Relaxed surfaces of Ti4P3 (I-43d)

Miller indices refer to the conventional cell with roughly a = 7.4 Å. A slab's termination, or an adsorbate's site, needn't be the most stable one. Unless it was free, the lattice is the bulk crystal's, which may come from another functional.

A (100) slab (36 P and 48 Ti atoms), relaxed in r2SCAN with the first 32 atoms held:
84
Lattice="7.4117 0 0 0 14.8234 0 0 0 25.8176" pbc="T T F"
Ti 4.215 3.197 11.056
Ti 6.903 4.215 11.056
Ti 4.215 10.609 11.056
Ti 6.903 11.626 11.056
P 1.853 3.706 11.474
P 1.853 11.118 11.474
Ti 1.344 1.344 11.891
Ti 2.362 6.067 11.891
Ti 1.344 8.756 11.891
Ti 2.362 13.479 11.891
P 3.706 0.926 12.4
P 0 6.485 12.4
P 3.706 8.338 12.4
P 0 13.897 12.4
Ti 6.067 1.344 12.909
Ti 5.05 6.067 12.909
Ti 6.067 8.756 12.909
Ti 5.05 13.479 12.909
P 5.559 3.706 13.327
P 5.559 11.118 13.327
Ti 3.197 3.197 13.744
Ti 0.509 4.215 13.744
Ti 3.197 10.609 13.744
Ti 0.509 11.626 13.744
P 0.926 1.853 14.253
P 2.779 5.559 14.253
P 0.926 9.265 14.253
P 2.779 12.97 14.253
Ti 3.197 0.509 14.762
Ti 0.509 6.903 14.762
Ti 3.197 7.92 14.762
Ti 0.509 14.315 14.762
Ti 0.445 6.636 7.695
Ti 0.445 14.048 7.695
P 5.57 7.365 7.764
P 5.57 14.777 7.764
P 0.139 4.265 8.29
P 0.139 11.677 8.29
Ti 6.02 2.28 8.361
Ti 5.227 5.045 8.388
Ti 6.02 9.691 8.361
Ti 5.227 12.457 8.388
P 3.707 3.04 8.473
P 3.707 10.451 8.473
Ti 1.419 2.345 9.33
Ti 2.381 4.984 9.346
Ti 1.419 9.756 9.33
Ti 2.381 12.395 9.346
P 1.825 7.366 9.552
P 1.825 14.778 9.552
Ti 4.159 0.541 9.895
Ti 4.159 7.953 9.895
Ti 6.871 6.983 10.09
Ti 6.871 14.394 10.09
P 6.481 1.874 10.593
P 4.654 5.598 10.58
P 6.481 9.286 10.593
P 4.654 13.01 10.58
P 5.56 0 15.179
P 5.56 7.411 15.179
Ti 6.109 2.368 15.492
Ti 5.008 5.043 15.489
Ti 6.109 9.78 15.492
Ti 5.008 12.455 15.489
P 3.659 2.907 16.312
P 0.047 4.502 16.314
P 3.659 10.319 16.312
P 0.047 11.914 16.314
Ti 1.228 2.254 16.607
Ti 2.479 5.154 16.608
Ti 1.228 9.666 16.607
Ti 2.479 12.565 16.608
P 1.854 -0.001 17.089
P 1.854 7.41 17.089
Ti 4.242 0.632 17.278
Ti 6.877 6.778 17.279
Ti 4.242 8.044 17.278
Ti 6.877 14.189 17.279
Ti 5.559 3.705 17.715
Ti 5.559 11.117 17.715
P 6.488 1.582 18.105
P 4.632 5.829 18.105
P 6.488 8.993 18.105
P 4.632 13.24 18.105

A (100) slab (18 P and 24 Ti atoms), relaxed in r2SCAN with the first 17 atoms held:
42
Lattice="7.4117 0 0 0 7.4117 0 0 0 25.3998" pbc="T T F"
Ti 0.509 0.509 10.638
Ti 6.903 3.197 10.638
P 0 5.559 11.056
Ti 2.362 5.05 11.474
Ti 5.05 6.067 11.474
P 2.779 0 11.982
P 4.632 3.706 11.982
Ti 5.05 1.344 12.491
Ti 2.362 2.362 12.491
P 0 1.853 12.909
Ti 6.903 4.215 13.327
Ti 0.509 6.903 13.327
P 1.853 4.632 13.835
P 5.559 6.485 13.835
Ti 4.215 4.215 14.344
Ti 3.197 6.903 14.344
P 3.706 1.853 14.762
P 3.706 1.853 7.423
Ti 5.997 1.464 7.983
Ti 1.415 2.242 7.983
P 6.819 3.749 8.054
P 0.593 7.368 8.054
Ti 1.33 5.112 8.934
Ti 6.081 6.005 8.934
P 3.706 5.559 9.157
Ti 3.204 0.459 9.54
Ti 4.208 3.247 9.54
P 5.534 0.93 10.181
P 1.877 2.776 10.181
Ti 6.089 1.344 15.22
Ti 1.323 2.362 15.22
P 6.488 3.782 15.682
P 0.923 7.336 15.682
Ti 1.418 4.996 16.222
Ti 5.994 6.122 16.222
P 3.706 5.559 16.716
Ti 3.205 0.528 16.858
Ti 4.207 3.178 16.858
Ti 0.417 0.584 17.825
P 5.496 1.145 17.769
P 1.915 2.561 17.769
Ti 6.995 3.122 17.825

A (310) slab (30 P and 40 Ti atoms), relaxed in r2SCAN with the first 22 atoms held:
70
Lattice="7.4117 0 0 -3.7059 11.7189 0 0 0 26.1547" pbc="T T F"
Ti 3.197 2.666 10.923
Ti -2.362 8.525 10.923
Ti 0.509 6.503 11.13
P 5.559 2.051 11.159
P 3.706 10.84 11.159
Ti -1.344 11.076 11.773
P 2.779 7.617 12.038
Ti 6.067 4.159 12.302
P 1.853 1.465 12.916
P 3.706 4.395 12.916
Ti 0.509 8.732 12.945
Ti 6.903 0.85 13.152
Ti 5.05 6.71 13.152
P 0.926 11.133 13.209
Ti 1.344 3.837 13.267
Ti 3.197 9.697 13.267
Ti 4.215 1.815 13.474
P 0 6.152 13.502
P -1.853 9.082 13.502
Ti 2.362 6.388 14.117
P -0.926 2.93 14.381
Ti -1.344 11.19 14.646
P -0.893 5.344 7.397
Ti 2.23 1.768 7.864
P -0.08 2.146 8.067
P 1.819 10.738 8.244
Ti 4.393 6.237 8.346
P -2.492 8.783 8.322
P 3.681 3.642 8.49
Ti 1.227 4.448 8.48
Ti 5.048 1.419 8.732
Ti -0.416 7.277 8.733
Ti -0.486 10.255 8.652
P 1.981 6.699 8.813
Ti -3.274 11.18 8.816
Ti 6.018 4.012 9.474
P 2.735 0.555 9.722
Ti 2.392 8.827 9.827
Ti 0.5 1.688 10.55
P -1.854 6.142 10.573
P 0.048 9.05 10.593
P 0.94 4.093 10.849
Ti 3.202 5.522 10.84
Ti 1.348 11.398 10.85
Ti 4.221 4.026 15.26
P 1.869 8.487 15.294
P 3.713 11.463 15.301
Ti 1.337 2.022 15.529
Ti -0.495 4.985 15.548
P 4.669 6.448 15.507
Ti -0.508 7.849 15.551
Ti 1.366 10.881 15.586
P 3.771 1.518 15.83
P 1.857 4.414 15.879
Ti 4.242 8.864 15.877
Ti 6.129 1.759 16.689
P -0.947 9.989 16.72
Ti 2.412 6.556 16.924
Ti 3.191 3.205 17.593
Ti -3.24 11.07 17.618
P 5.528 3.896 17.718
Ti 1.42 9.115 17.71
Ti 3.241 0.306 17.779
Ti 5.206 6.279 17.77
Ti 0.488 4.202 17.943
P 1.186 1.763 18.131
P 0.168 6.868 18.052
P 1.842 11.507 18.203
P 3.699 8.223 18.363
Ti -1.389 8.746 18.598

A (211) slab (24 P and 32 Ti atoms), relaxed in r2SCAN with the first 22 atoms held:
56
Lattice="6.4187 0 0 0 10.4817 0 0 0 26.0839" pbc="T T F"
P 3.744 1.31 10.791
P 0.535 3.931 10.791
Ti 1.846 0 11.622
Ti 5.055 5.241 11.622
Ti 6.125 1.901 11.889
Ti 2.916 3.34 11.889
Ti 0.881 7.861 12.304
Ti 4.09 7.861 12.304
P 2.674 5.896 12.682
P 5.884 9.827 12.682
Ti 3.985 0.719 13.402
P 1.605 1.965 13.439
P 4.814 3.276 13.439
Ti 0.776 4.521 13.402
P 5.884 6.551 13.817
P 2.674 9.172 13.817
Ti 0.776 0 14.648
Ti 3.985 5.241 14.648
Ti 1.846 7.142 14.915
Ti 5.055 8.581 14.915
Ti 3.021 2.62 15.33
Ti 6.23 2.62 15.33
Ti 5.794 0.88 7.417
P 3.566 1.985 7.358
P 0.357 3.256 7.358
Ti 2.585 4.361 7.417
P 1.75 6.613 7.746
P 4.96 9.11 7.746
Ti 6.268 5.245 8.677
Ti 3.058 10.477 8.677
Ti 3.918 7.222 8.868
Ti 0.709 8.5 8.868
Ti 1.995 2.648 9.3
Ti 5.204 2.592 9.3
P 0.604 0.586 9.507
P 3.814 4.655 9.507
Ti 1.875 5.93 10.381
P 5.877 7.185 10.384
P 2.667 8.538 10.384
Ti 5.084 9.792 10.381
P 4.774 0.668 15.674
P 1.565 4.573 15.674
Ti 6.131 5.979 16.433
Ti 2.922 9.744 16.433
P 3.787 7.208 16.541
P 0.577 8.515 16.541
P 1.537 1.394 16.966
P 4.747 3.847 16.966
Ti 2.843 5.271 17.509
Ti 6.052 10.452 17.509
Ti 3.839 1.645 17.822
Ti 0.63 3.596 17.822
Ti 5.328 7.82 18.291
Ti 2.119 7.903 18.291
P 0.764 5.921 18.814
P 3.973 9.802 18.814

A (411) slab (36 P and 48 Ti atoms), relaxed in r2SCAN with the first 34 atoms held:
84
Lattice="10.4817 0 0 -5.2409 11.1176 0 0 0 25.6399" pbc="T T F"
P 7.206 0 10.844
Ti 0 4.215 10.908
Ti 7.861 5.329 11.302
P -0.655 6.794 11.281
Ti 3.34 3.258 11.456
Ti 0.719 8.817 11.456
P -1.31 10.191 11.499
P 3.276 8.029 11.717
Ti 5.241 1.126 11.782
Ti 7.861 2.24 12.176
P 5.896 3.706 12.154
Ti 1.901 0.17 12.33
Ti 4.521 5.728 12.33
P 6.551 7.103 12.373
P 1.965 4.941 12.591
Ti 5.241 9.156 12.655
P 9.827 0.618 13.028
Ti 2.62 10.27 13.049
Ti 0.719 2.64 13.203
P -1.31 4.015 13.246
Ti -1.901 8.199 13.203
P 3.276 1.853 13.464
Ti 0 6.067 13.529
Ti 2.62 7.182 13.923
P 0.655 8.647 13.901
P 6.551 0.926 14.119
Ti 7.142 5.111 14.077
Ti -0.719 10.669 14.077
P -3.276 9.882 14.338
Ti 5.241 2.979 14.402
Ti 2.62 4.093 14.796
P 4.586 5.559 14.775
Ti 8.581 2.022 14.95
Ti 5.96 7.581 14.95
P 1.911 1.393 7.381
Ti -4.316 10.406 7.927
P 9.116 0.153 8.041
Ti -1.885 4.542 8.235
P -1.977 9.367 8.168
Ti -0.061 2.261 8.464
P 0.523 4.828 8.451
Ti 2.592 3.319 8.775
Ti -0.695 7.08 8.921
P 1.398 8.266 8.908
Ti 7.267 1.392 8.968
P 7.233 6.318 8.972
P 4.772 1.768 9.221
Ti -0.001 10.287 9.282
Ti 2.646 0.374 9.607
P 3.935 5.197 9.699
Ti 3.289 9.488 9.724
Ti 5.957 3.899 9.753
P 8.48 3.094 9.999
Ti 5.252 7.232 10.167
P 5.846 9.795 10.291
Ti 1.957 6.329 10.449
Ti -2.604 8.432 10.46
Ti 9.808 0.76 10.628
P 1.327 2.163 10.637
P 3.919 8.968 15.037
Ti 5.284 10.998 15.209
P -2.01 6.839 15.337
P 0.687 2.476 15.572
Ti 2.703 0.998 15.84
Ti -0.779 4.468 15.83
Ti 1.861 10.074 15.752
P 1.304 5.915 15.909
Ti -0.027 7.95 16.022
P 7.149 3.684 16.055
Ti 5.856 1.416 16.549
Ti 3.431 7.017 16.51
Ti -2.759 9.047 16.532
P -0.529 10.292 16.666
P 3.854 2.857 16.942
Ti 5.257 4.815 16.907
Ti 1.654 3.93 17.347
P 8.183 0.55 17.352
Ti -2.708 5.784 17.354
Ti 4.6 9.507 17.358
Ti -0.171 1.703 17.591
P 5.747 7.265 17.571
P -3.941 10.917 17.587
Ti 7.86 2.904 18.105
P -0.619 4.104 18.4
